Relaxed structures: Fm-3m Au(111) on Cmcm NbB(001)

12 cells of Au(111) on 6 of NbB(001), with [01-1] along [010]; the film is strained by +0.0% and −1.9% in the plane and +1.3% along its normal. The learned potential PET-MAD placed the film on the substrate, for up to three pairs of terminations. DFT then relaxed up to 6 Å on each side of the interface, with the rest of the substrate held and the rest of the film rigid, and the same atoms of each slab alone.

The strained slab of Fm-3m Au(111) alone (Au60), relaxed in r2SCAN+rVV10:
60
Lattice="0 8.7249 0 -9.8767 0 0 0 0 23.04" pbc="T T F"
Au -5.348 1.004 6.724
Au -0.409 1.005 6.724
Au -7.817 2.459 6.723
Au -2.879 2.458 6.724
Au -5.348 3.913 6.723
Au -0.409 3.913 6.723
Au -7.817 5.367 6.724
Au -2.878 5.367 6.724
Au -5.347 6.821 6.724
Au -0.41 6.821 6.724
Au -7.817 8.274 6.724
Au -2.878 8.276 6.724
Au -8.602 1.002 9.143
Au -3.664 1.002 9.143
Au -6.133 2.456 9.143
Au -1.195 2.456 9.143
Au -8.603 3.91 9.143
Au -3.665 3.91 9.143
Au -6.134 5.364 9.143
Au -1.195 5.364 9.143
Au -8.603 6.818 9.144
Au -3.664 6.819 9.143
Au -6.133 8.273 9.143
Au -1.195 8.273 9.143
Au -6.899 1.001 11.524
Au -1.961 1.001 11.524
Au -9.368 2.455 11.524
Au -4.43 2.455 11.524
Au -6.899 3.91 11.524
Au -1.961 3.91 11.524
Au -9.368 5.364 11.524
Au -4.43 5.364 11.524
Au -6.899 6.818 11.524
Au -1.961 6.818 11.524
Au -9.368 8.272 11.524
Au -4.43 8.272 11.524
Au -5.247 0.996 13.931
Au -0.309 0.996 13.931
Au -7.716 2.45 13.931
Au -2.778 2.45 13.931
Au -5.247 3.905 13.931
Au -0.309 3.905 13.931
Au -7.716 5.359 13.931
Au -2.778 5.359 13.931
Au -5.247 6.813 13.931
Au -0.309 6.813 13.931
Au -7.716 8.267 13.931
Au -2.778 8.267 13.931
Au -8.535 0.997 16.398
Au -3.596 0.997 16.398
Au -6.066 2.451 16.398
Au -1.127 2.451 16.398
Au -8.535 3.905 16.398
Au -3.596 3.905 16.398
Au -6.066 5.36 16.398
Au -1.127 5.36 16.398
Au -8.535 6.814 16.398
Au -3.596 6.814 16.398
Au -6.066 8.268 16.398
Au -1.127 8.268 16.398
